Relaxed structures from a DFT study of an adlayer of SiH3 on Si-terminated tetragonal WSi2(112)

They can include metastable forms and reference structures, such as a clean host or a free molecule. Learned potentials proposed many of the starting structures, and made any amorphous part.

A slab (H36Si72W24), relaxed in rev-vdW-DF2 with the first 48 atoms held:
132
Lattice="12.8777 0 0 -3.2607 9.6582 0 0 0 25" pbc="T T F"
Si 3.079 3.092 6
Si 9.518 3.092 6
Si -0.154 6.311 6
Si 6.285 6.311 6
Si 3.051 9.531 6
Si 9.49 9.531 6
Si 5.51 2.3 6.67
Si 11.949 2.3 6.67
Si 2.276 5.519 6.67
Si 8.715 5.519 6.67
Si -0.957 8.739 6.67
Si 5.482 8.739 6.67
W 1.479 1.485 7.322
W 7.918 1.485 7.322
W 4.685 4.705 7.322
W 11.124 4.705 7.322
W 1.451 7.924 7.322
W 7.89 7.924 7.322
Si 3.887 0.671 7.973
Si 10.326 0.671 7.973
Si 0.654 3.89 7.973
Si 7.093 3.89 7.973
Si 3.86 7.109 7.973
Si 10.299 7.109 7.973
Si 3.085 3.098 8.643
Si 9.524 3.098 8.643
Si -0.148 6.317 8.643
Si 6.29 6.317 8.643
Si 3.057 9.537 8.643
Si 9.496 9.537 8.643
W 5.493 2.283 9.294
W 11.932 2.283 9.294
W 2.26 5.503 9.294
W 8.699 5.503 9.294
W -0.973 8.722 9.294
W 5.465 8.722 9.294
Si 1.462 1.468 9.946
Si 7.901 1.468 9.946
Si 4.668 4.688 9.946
Si 11.107 4.688 9.946
Si 1.435 7.907 9.946
Si 7.874 7.907 9.946
Si 3.893 0.676 10.616
Si 10.332 0.676 10.616
Si 0.66 3.896 10.616
Si 7.099 3.896 10.616
Si 3.866 7.115 10.616
Si 10.304 7.115 10.616
W 3.076 3.079 11.27
W 9.515 3.079 11.271
W -0.157 6.298 11.271
W 6.282 6.298 11.271
W 3.049 9.517 11.271
W 9.487 9.517 11.27
Si 5.509 2.28 11.939
Si 11.948 2.28 11.939
Si 2.276 5.499 11.939
Si 8.715 5.499 11.939
Si -0.957 8.718 11.939
Si 5.482 8.719 11.939
Si 1.498 1.44 12.666
Si 7.937 1.439 12.666
Si 4.704 4.659 12.666
Si 11.143 4.659 12.666
Si 1.471 7.878 12.666
Si 7.91 7.878 12.666
W 3.923 0.686 13.239
W 10.362 0.686 13.24
W 0.69 3.906 13.24
W 7.129 3.906 13.239
W 3.896 7.125 13.24
W 10.334 7.125 13.239
Si 3.07 3.016 13.83
Si 9.509 3.015 13.83
Si -0.163 6.235 13.83
Si 6.275 6.235 13.83
Si 3.042 9.454 13.83
Si 9.481 9.454 13.83
Si -0.348 1.952 14.645
Si 6.089 1.952 14.645
Si 2.858 5.172 14.645
Si 9.295 5.171 14.645
Si -0.377 8.391 14.645
Si 6.064 8.391 14.645
Si 3.049 1.212 15.558
Si 9.488 1.213 15.559
Si -0.184 4.433 15.559
Si 6.254 4.432 15.558
Si 3.021 7.652 15.559
Si 9.46 7.651 15.558
H 2.719 2.712 15.719
H 9.157 2.713 15.719
H -0.516 5.932 15.719
H 5.924 5.932 15.718
H 2.689 9.152 15.717
H 9.129 9.152 15.717
H 1.672 0.699 15.858
H 8.111 0.701 15.859
H 4.878 3.92 15.859
H 11.317 3.919 15.859
H 1.646 7.139 15.858
H 8.084 7.139 15.858
H 3.855 1.033 16.801
H 10.293 1.036 16.803
H 0.621 4.254 16.803
H 7.06 4.254 16.802
H 3.826 7.478 16.803
H 10.266 7.475 16.801
Si -0.188 1.765 17.137
Si 6.248 1.765 17.137
Si 3.017 4.986 17.137
Si 9.453 4.984 17.137
Si -0.217 8.204 17.137
Si 6.223 8.205 17.137
H 6.087 0.352 17.58
H 12.528 0.352 17.581
H 1.157 2.2 17.613
H 7.592 2.202 17.614
H 2.856 3.573 17.581
H 9.291 3.572 17.582
H 4.36 5.423 17.613
H 10.798 5.42 17.613
H -0.381 6.791 17.581
H 6.06 6.792 17.581
H 1.127 8.638 17.613
H 7.568 8.639 17.613
H 5.226 2.58 17.861
H 11.67 2.581 17.862
H 1.996 5.801 17.861
H 8.433 5.801 17.86
H -1.237 9.021 17.861
H 5.203 9.022 17.861

A slab (H36Si72W24), relaxed in rev-vdW-DF2 with the first 48 atoms held:
132
Lattice="12.8777 0 0 -3.2607 9.6582 0 0 0 25" pbc="T T F"
Si 3.079 3.092 6
Si 9.518 3.092 6
Si -0.154 6.311 6
Si 6.285 6.311 6
Si 3.051 9.531 6
Si 9.49 9.531 6
Si 5.51 2.3 6.67
Si 11.949 2.3 6.67
Si 2.276 5.519 6.67
Si 8.715 5.519 6.67
Si -0.957 8.739 6.67
Si 5.482 8.739 6.67
W 1.479 1.485 7.322
W 7.918 1.485 7.322
W 4.685 4.705 7.322
W 11.124 4.705 7.322
W 1.451 7.924 7.322
W 7.89 7.924 7.322
Si 3.887 0.671 7.973
Si 10.326 0.671 7.973
Si 0.654 3.89 7.973
Si 7.093 3.89 7.973
Si 3.86 7.109 7.973
Si 10.299 7.109 7.973
Si 3.085 3.098 8.643
Si 9.524 3.098 8.643
Si -0.148 6.317 8.643
Si 6.29 6.317 8.643
Si 3.057 9.537 8.643
Si 9.496 9.537 8.643
W 5.493 2.283 9.294
W 11.932 2.283 9.294
W 2.26 5.503 9.294
W 8.699 5.503 9.294
W -0.973 8.722 9.294
W 5.465 8.722 9.294
Si 1.462 1.468 9.946
Si 7.901 1.468 9.946
Si 4.668 4.688 9.946
Si 11.107 4.688 9.946
Si 1.435 7.907 9.946
Si 7.874 7.907 9.946
Si 3.893 0.676 10.616
Si 10.332 0.676 10.616
Si 0.66 3.896 10.616
Si 7.099 3.896 10.616
Si 3.866 7.115 10.616
Si 10.304 7.115 10.616
W 9.502 3.071 11.234
W 3.093 3.085 11.314
W -0.144 6.318 11.255
W 6.29 6.301 11.254
W 3.056 9.534 11.289
W 9.48 9.534 11.253
Si 11.93 2.304 11.924
Si 8.728 5.489 11.936
Si 5.489 8.733 11.919
Si 5.499 2.299 11.968
Si 2.263 5.49 12.013
Si -0.978 8.737 12.045
Si 1.503 7.897 12.532
Si 4.723 4.682 12.631
Si 1.509 1.451 12.739
Si 7.947 1.466 12.686
Si 7.898 7.899 12.694
Si 11.046 4.614 12.867
W 3.991 0.685 13.248
W 10.357 0.685 13.223
W 0.613 3.897 13.164
W 7.135 3.93 13.226
W 3.92 7.119 13.155
W 10.283 7.1 13.169
Si -0.231 6.344 13.762
Si 6.28 6.254 13.832
Si 9.488 9.445 13.795
Si 9.479 3.128 13.907
Si 3.123 9.379 13.871
Si 2.954 3.365 13.967
Si 5.867 8.453 14.513
Si 6.083 1.925 14.613
Si -0.391 1.996 14.666
Si 0.7 8.368 14.917
Si 9.033 5.653 14.958
Si 3.328 5.569 15.063
Si 9.556 1.242 15.499
Si 3.069 1.347 15.459
Si 0.702 4.657 15.511
Si -2.107 7.772 15.505
H -0.853 8.732 15.503
H 9.157 2.802 15.56
H 2.679 2.87 15.616
Si 6.329 4.361 15.554
H 1.764 5.897 15.631
H 1.711 0.858 15.816
H 8.14 0.921 15.849
H 4.95 3.823 15.832
H 6.013 5.859 15.792
H 11.212 3.577 16.049
H -0.317 5.472 16.233
H 9.921 8.706 16.309
H -1.526 6.876 16.541
H 1.262 3.815 16.622
H 3.702 8.729 16.646
H 3.844 1.398 16.73
H 7.162 3.992 16.74
Si 10.219 4.47 16.72
H 7.595 8.176 16.675
H 10.329 1.246 16.772
Si 5.135 8.391 16.781
Si 8.155 6.813 16.942
Si -0.173 1.692 17.145
Si 6.19 1.774 17.095
H 5.213 7.002 17.291
Si 0.931 8.032 17.327
H 5.701 0.402 17.372
Si 3.66 5.025 17.404
H 12.275 0.303 17.483
H 9.28 3.634 17.539
H 3.212 3.621 17.637
H 1.211 1.864 17.683
H 7.559 1.881 17.686
H 10.962 5.291 17.723
H 0.355 6.71 17.691
H 7.193 6.038 17.778
H 5.764 9.259 17.821
H 5.31 2.683 17.879
H 9.316 7.018 17.864
H 2.275 8.109 17.944
H 0.034 9.086 17.893
H 11.854 2.614 17.957
H 5.044 5.125 17.954
H 2.758 5.904 18.209
